Relaxed crystal structures

LaN (Pmmn), relaxed in r2SCAN+rVV10:
{"group": "Pmmn", "origin": 2, "cell": {"a": 3.746, "b": 5.28, "c": 3.744}, "sites": [["La", "2a", 0.25, 0.25, 0.2457], ["N", "2b", 0.25, 0.75, 0.2255]]}

LaN (Pnma), relaxed in r2SCAN+rVV10:
{"group": "Pnma", "cell": {"a": 5.301, "b": 5.275, "c": 5.301}, "sites": [["La", "4c", 0.2477, 0.25, 0.9971], ["N", "4c", 0.2637, 0.25, 0.5139]]}

LaN (Pnma), relaxed in optB88-vdW:
{"group": "Pnma", "cell": {"a": 5.312, "b": 5.289, "c": 5.312}, "sites": [["La", "4c", 0.248, 0.25, 0.9974], ["N", "4c", 0.2623, 0.25, 0.5127]]}

AcN (Pnma), relaxed in r2SCAN+rVV10:
{"group": "Pnma", "cell": {"a": 5.528, "b": 5.466, "c": 5.566}, "sites": [["Ac", "4c", 0.2488, 0.25, 0.9961], ["N", "4c", 0.2712, 0.25, 0.5253]]}

AcN (Fm-3m), relaxed in optB88-vdW:
{"group": "Fm-3m", "cell": {"a": 5.531}, "sites": [["Ac", "4a", 0, 0, 0], ["N", "4b", 0.5, 0.5, 0.5]]}
